Relaxed structures: KCuWN2

In KCuWN2, every W atom was replaced by Cr, Mo or Te. Each began in the structure of KCuWN2, and the atoms and the lattice relaxed within its symmetry.

KCuWN2 (P-4m2), unstable to distortion according to a learned potential, relaxed in PBE (GPAW):
{"group": "P-4m2", "cell": {"a": 3.695, "c": 6.256}, "sites": [["Cu", "1d", 0, 0, 0.5], ["K", "1a", 0, 0, 0], ["N", "2g", 0, 0.5, 0.6415], ["W", "1c", 0.5, 0.5, 0.5]]}

KCuCrN2 (P-4m2), spin-polarized, unstable to distortion according to a learned potential, relaxed in PBE (GPAW):
{"group": "P-4m2", "cell": {"a": 3.548, "c": 6.169}, "sites": [["Cr", "1c", 0.5, 0.5, 0.5], ["Cu", "1d", 0, 0, 0.5], ["K", "1a", 0, 0, 0], ["N", "2g", 0, 0.5, 0.6484]]}

KCuMoN2 (P-4m2), relaxed in PBE (GPAW):
{"group": "P-4m2", "cell": {"a": 3.643, "c": 6.288}, "sites": [["Cu", "1d", 0, 0, 0.5], ["K", "1a", 0, 0, 0], ["Mo", "1c", 0.5, 0.5, 0.5], ["N", "2g", 0, 0.5, 0.6515]]}

KCuCrN2 (P-4m2), held on the lattice of KCuWN2, spin-polarized, relaxed in PBE (GPAW):
{"group": "P-4m2", "cell": {"a": 3.695, "c": 6.256}, "sites": [["Cr", "1c", 0.5, 0.5, 0.5], ["Cu", "1d", 0, 0, 0.5], ["K", "1a", 0, 0, 0], ["N", "2g", 0, 0.5, 0.6367]]}
